Relaxed point defects in PbSnTe2 (R-3m)

Each is one defect in a periodic cell, named by the atoms that it adds and removes. Nearby atoms may have rearranged, and its site needn't be the most stable one. Unless it was free, the lattice is the bulk crystal's, which may come from another functional.

One Sn vacancy (Pb16Sn15Te32), relaxed in r2SCAN+rVV10:
63
Lattice="9.0684 -5.2357 -7.4061 0 10.4713 -7.4061 18.1368 10.4713 -7.4061" pbc="T T T"
Te 22.67 13.088 -20.305
Te 20.424 11.792 -16.73
Te 24.959 11.782 -16.727
Te 22.683 15.724 -16.727
Pb 15.905 9.183 -14.869
Pb 20.369 9.183 -14.869
Pb 18.137 13.049 -14.869
Te 9.068 2.617 -12.907
Te 13.604 2.617 -12.899
Te 18.137 2.641 -12.894
Te 6.801 6.545 -12.907
Te 11.336 6.545 -12.907
Te 15.861 6.563 -12.897
Te 20.412 6.563 -12.897
Te 9.068 10.473 -12.899
Te 13.615 10.455 -12.897
Te 18.137 10.471 -12.906
Te 11.356 14.386 -12.894
Te 15.89 14.396 -12.897
Sn 15.922 3.835 -11.109
Sn 20.351 3.835 -11.109
Sn 6.786 3.918 -11.086
Sn 11.35 3.918 -11.086
Sn 18.137 7.836 -11.133
Sn 9.068 7.871 -11.086
Sn 13.603 7.853 -11.109
Sn 15.855 11.789 -11.133
Sn 11.283 11.872 -11.109
Sn 13.497 15.707 -11.109
Te 11.315 1.311 -9.321
Te 15.849 1.321 -9.324
Te 9.068 5.236 -9.312
Te 18.137 5.234 -9.319
Te 13.591 5.252 -9.321
Te 6.793 9.144 -9.321
Te 11.344 9.144 -9.321
Te 15.869 9.162 -9.311
Te 20.404 9.162 -9.311
Te 9.068 13.066 -9.324
Te 13.601 13.09 -9.319
Te 18.137 13.09 -9.311
Pb 6.788 -1.285 -7.406
Pb 11.349 -1.285 -7.406
Pb 4.534 2.618 -7.406
Pb 13.603 2.618 -7.406
Pb 2.281 6.521 -7.406
Pb 15.856 6.521 -7.406
Pb 4.562 10.471 -7.406
Pb 9.068 10.471 -7.406
Pb 13.575 10.471 -7.406
Pb 9.068 2.658 -7.35
Pb 6.836 6.524 -7.35
Pb 11.3 6.524 -7.35
Te 4.522 -0.017 -5.491
Te 2.247 3.925 -5.491
Te 6.781 3.915 -5.488
Sn 4.534 -2.618 -3.703
Sn 2.282 1.318 -3.726
Sn 6.854 1.4 -3.703
Sn 0 5.236 -3.703
Sn 4.64 5.236 -3.703
Te 4.535 2.619 -1.913
Pb 0 0 0
